Relaxed point defects in Rb3Ta5O14 (P-62m)

Each is one defect in a periodic cell, named by the atoms that it adds and removes. Nearby atoms may have rearranged, and its site needn't be the most stable one. Unless it was free, the lattice is the bulk crystal's, which may come from another functional.

One Rb vacancy (O84Rb17Ta30, charge -1), relaxed in r2SCAN:
131
Lattice="9.7817 0 -7.866 -4.8909 8.4712 -7.866 4.8909 8.4712 7.866" pbc="T T T"
Ta 3.802 6.597 -11.781
O 5.684 7.085 -11.793
O 3.261 8.471 -11.79
Ta 7.065 8.47 -11.799
O 5.687 9.861 -11.793
Ta 3.804 10.342 -11.781
Rb 6.766 5.226 -9.835
O 3.748 6.497 -9.828
Rb 1.137 8.467 -9.757
O 7.172 8.471 -9.83
O 3.749 10.442 -9.827
Rb 6.767 11.712 -9.834
Ta 8.697 1.873 -7.857
O 6.728 2.411 -7.862
Ta 4.891 2.82 -7.861
O 9.217 3.852 -7.867
O 4.358 4.617 -7.88
O 1.858 5.997 -7.87
O -1.323 6.999 -7.868
O 8.492 7.023 -7.863
O 5.689 7.078 -7.87
Ta -2.718 8.471 -7.857
Ta 7.039 8.471 -7.866
O -1.325 9.94 -7.867
O 5.691 9.868 -7.868
O 8.495 9.91 -7.862
O 1.855 10.943 -7.868
Ta 9.776 11.289 -7.873
O 4.349 12.325 -7.88
O 9.226 13.091 -7.866
Ta 4.891 14.119 -7.86
O 6.729 14.532 -7.861
Ta 8.695 15.066 -7.856
Ta 0.003 5.66 -7.843
Ta 3.783 6.599 -7.839
O 3.28 8.471 -7.846
Ta 3.784 10.339 -7.84
Ta 0.002 11.279 -7.843
O 8.637 1.973 -5.894
O 4.886 2.815 -5.893
Rb 1.884 3.262 -5.895
Rb 6.757 5.221 -5.897
O -0.009 5.619 -5.895
O 9.784 5.65 -5.9
O 3.797 6.443 -5.896
O -2.64 8.471 -5.897
O 7.163 8.47 -5.895
Rb 10.925 8.468 -5.907
O 3.8 10.496 -5.896
O -0.019 11.32 -5.895
O 9.776 11.285 -5.899
Rb 6.758 11.715 -5.895
Rb 1.882 13.675 -5.896
O 4.893 14.121 -5.893
O 8.636 14.967 -5.894
O 3.599 1.441 -3.932
O 6.728 2.409 -3.929
Ta 4.89 2.818 -3.917
O -0.56 3.857 -3.919
O 9.219 3.851 -3.928
O 4.36 4.618 -3.908
Ta 9.777 5.65 -3.933
Ta 0.005 5.657 -3.948
O 1.86 5.994 -3.922
O 11.617 6.064 -3.937
Ta 3.785 6.598 -3.941
O -1.32 6.996 -3.923
O 8.492 7.023 -3.932
O 5.689 7.077 -3.923
O 3.281 8.47 -3.944
Ta 7.04 8.471 -3.93
O -1.319 9.937 -3.923
O 5.692 9.87 -3.922
O 8.495 9.91 -3.932
Ta 3.786 10.339 -3.942
O 1.856 10.943 -3.922
O 11.616 10.877 -3.937
Ta 0.004 11.28 -3.949
Ta 9.776 11.289 -3.933
O 4.352 12.323 -3.909
O -0.553 13.084 -3.917
O 9.228 13.09 -3.928
Ta 4.89 14.121 -3.917
O 6.728 14.534 -3.929
O 3.594 15.491 -3.933
O 4.89 2.791 -1.956
Rb 1.884 3.26 -1.962
Rb 6.765 5.203 -1.959
O 0.008 5.66 -1.966
O 9.79 5.663 -1.967
O 3.747 6.502 -1.966
Rb 1.138 8.468 -2.029
O 7.172 8.471 -1.961
Rb 10.919 8.467 -1.965
O 3.75 10.439 -1.965
O -0.001 11.276 -1.965
O 9.783 11.273 -1.967
Rb 6.765 11.734 -1.96
Rb 1.883 13.675 -1.962
O 4.897 14.144 -1.957
O 0.795 1.393 -0.001
O 4.34 4.613 -0.013
Ta -0.005 5.65 -0.007
O 1.836 6.068 0.003
Ta 3.804 6.589 -0.003
O 8.487 7.019 0.004
O 5.692 7.075 0.003
O 3.281 8.471 0.002
Ta 7.054 8.471 0.002
O 13.046 8.471 0.004
O 5.694 9.872 0.003
O 8.49 9.915 0.004
Ta 3.805 10.351 -0.004
O 1.834 10.877 0.004
O 4.331 12.329 -0.011
O 0.793 15.553 -0.002
Rb 1.87 3.24 1.97
O 3.748 6.483 1.967
O 7.166 8.471 1.969
Rb 10.914 8.466 1.98
O 3.75 10.454 1.968
Rb 1.869 13.695 1.97
Ta 3.805 6.586 3.937
O 5.69 7.074 3.933
O 3.282 8.47 3.931
Ta 7.055 8.471 3.939
O 5.694 9.872 3.934
Ta 3.807 10.351 3.936
O 3.74 6.495 5.903
O 7.163 8.472 5.899
O 3.742 10.443 5.902
